Tetragonal Mg4Cd2P2ICl5 from first principles

This crystal was modelled from Mg2CdAsBr3 (P4/mmm; itself a randomly generated crystal) by replacing Br by Cl, then replacing As by P, then replacing 16.7% of the Cl by I in an ordered pattern.

How was it computed?
The geometry is from PBE (VASP, 450 eV cutoff) under symmetry constraints. Values from the machine-learned potential PET-OMat-S follow a separate relaxation.

Computing times, on virtual CPUs of a shared server
Method | k-points | One run
PBE (VASP) | 6×6×6 | 3.9 min on 2 CPUs
PET-OMat-S | n/a | under 1 s on 1 CPU
One run is the wall time to compute the 14-atom cell from scratch, at fixed geometry with those k-points, plus any analysis of its bands, orbitals and charges, which differs between methods.

Spin-orbit coupling is left out of the properties listed below, though the crystal holds I. The formation energy's elemental references include the I2 molecule and orthorhombic P.

Where are the atoms?
The crystal is tetragonal (I4/mmm). Its primitive cell in POSCAR format:
Mg4Cd2P2ICl5
1.0
5.601 0 5.1428
0 5.601 5.1428
-5.601 0 5.1428
Mg P I Cl Cd
4 2 1 5 2
Direct
0.2592 0 0.7408
0.7408 0 0.2592
0.7408 0.5183 0.7408
0.2592 0.4817 0.2592
0 0.5 0.5
0.5 0.5 0
0 0 0
0.5 0 0.5
0.5 0 0
0 0 0.5
0 0.5 0
0.5 0.5 0.5
0.25 0.5 0.75
0.75 0.5 0.25

What is known of its stability?
At 0 K, PET-OMat-S finds a vibration that is very soft or unstable.

What does the calculation predict?
Property | PBE | PET-OMat-S
Band gap (eV) | 0.30 | n/a
Formation energy (eV/atom) | −1.041 | −1.124
Volume per atom (Å³) | 23.05 | 22.98
Bulk modulus (GPa) | n/a | 48
Harmonic-mean electron mass (m_e) | 0.192 | n/a
Harmonic-mean hole mass (m_e) | 0.48 | n/a

In PBE the gap is direct in this ordered cell; the valence edge is mainly P p and I p; the conduction edge is mainly Cd s.